Relaxed surfaces of VTa3Sr4O12 (R-3)

Miller indices refer to the conventional cell with roughly a = 5.7 Å, c = 27.8 Å. A slab's termination, or an adsorbate's site, needn't be the most stable one. Unless it was free, the lattice is the bulk crystal's, which may come from another functional.

A (10-14) slab (36 O, 12 Sr, 9 Ta and 3 V atoms, net moment 6.7 μB), relaxed in r2SCAN with the first 28 atoms held:
60
Lattice="5.6719 0 0 0 11.3279 0 0 0 27.5709" pbc="T T F"
Sr 2.836 0.084 11.708
Sr 0 2.89 11.726
O 0.231 5.665 11.735
O 2.605 2.791 11.828
Sr 2.836 5.566 11.837
O 2.627 8.493 11.772
O 0.209 11.291 11.791
Sr 0 8.372 11.855
O 4.347 4.073 13.637
O 4.116 6.992 13.607
O 4.356 9.807 13.626
O 4.148 1.28 13.65
Ta 2.836 2.849 13.762
V 0 5.648 13.785
Ta 2.836 8.447 13.809
Ta 0 11.312 13.785
O 1.316 1.489 13.945
O 1.325 7.223 13.934
O 1.524 10.016 13.921
O 1.556 4.304 13.964
Sr 0 2.924 15.716
Sr 2.836 5.73 15.734
O 3.067 8.505 15.742
O 5.463 0.005 15.78
O 3.045 2.803 15.799
O 5.441 5.631 15.836
Sr 0 8.406 15.845
Sr 2.836 11.212 15.863
O 5.454 10.98 7.846
O 3.045 8.751 7.878
Sr 5.61 8.456 8.019
Sr 2.92 11.192 8.022
O 1.518 1.234 9.638
Ta 0.013 0.052 9.694
O 1.347 4.191 9.668
O 1.412 7.078 9.683
Ta 2.828 8.387 9.742
O 1.362 9.819 9.746
V 2.832 2.848 9.829
Ta 0.021 5.47 9.82
O 4.303 1.369 9.896
O 4.323 7.16 9.939
O 4.215 4.316 9.966
O 4.191 9.937 10.048
O 1.481 1.359 17.523
O 1.349 4.136 17.632
O 1.457 6.98 17.605
V 2.84 8.448 17.742
O 1.369 9.927 17.675
O 4.31 1.477 17.825
Ta 2.844 2.909 17.829
Ta 5.651 5.826 17.751
O 4.26 4.218 17.888
O 4.325 7.105 17.903
O 4.154 10.062 17.933
Ta 5.659 11.243 17.877
Sr 2.751 0.103 19.549
Sr 0.062 2.84 19.552
O 0.218 0.316 19.724
O 2.627 2.544 19.693

A (10-17) slab (48 O, 16 Sr, 12 Ta and 4 V atoms, net moment 11.7 μB), relaxed in r2SCAN with the first 28 atoms held:
80
Lattice="5.6719 0 0 -2.836 14.7238 0 0 0 27.679" pbc="T T F"
Ta 2.836 5.953 11.842
O 4.116 4.497 12.044
Sr 0 12.057 12.097
O 3.045 11.963 12.21
O 1.325 4.809 12.295
V 0 3.253 12.581
O 4.347 1.697 12.867
O -0.209 9.266 12.953
O 1.556 2.008 13.118
Sr 2.836 9.172 13.066
Ta 2.836 0.553 13.321
O 1.312 13.737 13.64
O 3.067 6.534 13.687
Sr 0 6.467 13.812
O -1.52 14.018 13.867
Ta 2.836 12.527 14.123
Sr 2.836 3.862 14.434
O 1.52 11.035 14.379
O -0.231 3.795 14.559
O -1.312 11.316 14.606
Ta 0 9.776 14.925
O 1.28 8.321 15.128
Sr 0 1.157 15.18
O 3.045 1.063 15.293
O -1.511 8.633 15.379
V 2.836 7.076 15.665
O 1.511 5.52 15.951
O 2.627 13.09 16.036
O 4.719 2.822 7.218
Ta 3.399 4.063 7.724
O 4.071 5.759 7.826
O 1.66 3.466 8.3
O 2.654 10.529 8.473
Sr 0.146 10.793 8.593
Ta 0.063 2.105 8.792
O 1.345 0.758 9.006
Sr 3.041 7.868 8.987
O 0.275 8.314 9.158
O 4.278 0.993 9.354
V 0.031 14.224 9.542
O -1.275 12.558 9.759
Sr 0.053 5.364 9.897
O 1.52 12.789 9.933
O 2.451 5.734 9.975
Ta 2.883 11.421 10.125
O 0.238 2.814 10.542
O -1.466 9.937 10.624
Sr 2.829 2.67 10.747
O 1.323 10.241 10.878
Ta 0.063 8.685 11.027
O -1.274 7.225 11.285
Sr 2.83 14.663 11.268
O -0.228 14.629 11.493
O 1.518 7.565 11.687
Sr 0.008 13.063 16.123
O 4.39 5.847 16.274
Ta 0.009 4.412 16.453
O 1.328 2.807 16.648
O 0.245 10.351 16.768
O 4.158 3.074 16.938
Sr 2.861 10.468 16.857
Ta 2.817 1.639 17.234
O 1.459 0.169 17.368
Sr -0.021 7.762 17.465
O 4.284 0.333 17.645
O 2.496 7.527 17.664
Ta 2.829 13.583 18.105
O -1.412 12.297 18.217
O 0.27 4.638 18.367
Sr 2.784 4.993 18.384
O 1.388 12.378 18.466
V -0.014 10.853 18.8
O -1.492 9.377 18.893
Sr 0.052 2.161 18.964
O 2.621 2.079 19.095
Ta 2.753 8.269 19.365
O 1.177 9.239 19.417
Sr -0.085 14.068 19.736
O -2.603 14.469 19.76
O 3.023 6.668 20.211

A (01-18) slab (48 O, 16 Sr, 12 Ta and 4 V atoms, net moment 12 μB), relaxed in r2SCAN:
80
Lattice="5.6719 0 0 0 16.0314 0 0 0 26.8714" pbc="T T F"
O 1.414 3.963 7.856
O 4.158 4.092 8.024
O 1.56 8.086 8.097
O 4.126 11.99 8.186
Sr 2.796 5.965 8.573
Sr 2.843 2.195 8.851
Ta 0.016 3.946 9.022
Sr 2.956 9.919 9.067
Ta 0.141 7.959 9.241
O 5.529 2.042 9.306
O 0.193 13.931 9.281
Sr 2.807 13.91 9.254
V 0.059 16.02 9.262
O 0.163 6.007 9.362
O 5.536 9.94 9.39
Ta 5.54 12.029 9.396
O 1.74 11.832 10.069
O 3.926 7.802 10.377
O 4.06 15.93 10.419
O 1.581 3.85 10.577
O 1.326 0.122 10.773
O 4.428 4.085 10.888
O 1.089 8.038 10.986
O 4.593 12.102 10.975
Sr 0.013 2.001 11.936
Ta 2.852 16.004 11.923
Ta 2.855 3.992 11.995
Ta 2.88 8.02 12.047
O 2.953 9.939 11.969
V 2.802 12.002 12.01
O 2.693 14.073 12.001
O 3.022 2.005 12.11
Sr 0.024 5.985 12.065
O 2.678 5.953 12.139
Sr 0.003 9.982 12.141
Sr 0.062 14.06 12.057
O 4.458 7.913 13.162
O 1.134 11.951 13.225
O 4.444 15.932 13.223
O 1.268 3.874 13.317
O 1.568 0.117 13.554
O 4.064 4.09 13.649
O 1.702 8.071 13.647
O 4.05 12.109 13.71
Sr 2.833 10.041 14.731
O 0.158 14.069 14.732
O 5.486 1.986 14.762
Sr 2.774 5.962 14.815
Ta 5.628 12.003 14.824
Sr 2.812 14.037 14.806
Ta 5.653 -0.001 14.876
Sr 2.823 1.99 14.935
Ta 5.656 4.019 14.948
O 0.143 5.95 14.87
V 0.034 8.02 14.861
O 5.555 10.083 14.902
O 3.914 7.92 15.896
O 1.747 11.984 15.885
O 4.079 15.937 15.983
O 1.51 3.869 16.098
O 1.255 0.141 16.294
O 4.448 4.092 16.452
O 4.581 12.22 16.494
O 1.096 8.19 16.803
Ta 2.968 7.993 17.475
O 2.972 10.082 17.481
O 2.673 14.015 17.509
O 2.979 1.949 17.566
V 2.777 4.002 17.61
Sr 0.029 6.112 17.617
O 2.643 6.091 17.591
Ta 2.695 12.063 17.63
Ta 2.82 0.044 17.849
Sr 5.552 10.103 17.804
Sr 5.665 1.796 18.02
Sr 0.04 14.057 18.299
O 4.382 8.032 18.685
O 1.276 11.937 18.775
O 4.35 15.931 18.847
O 1.422 0.028 19.016
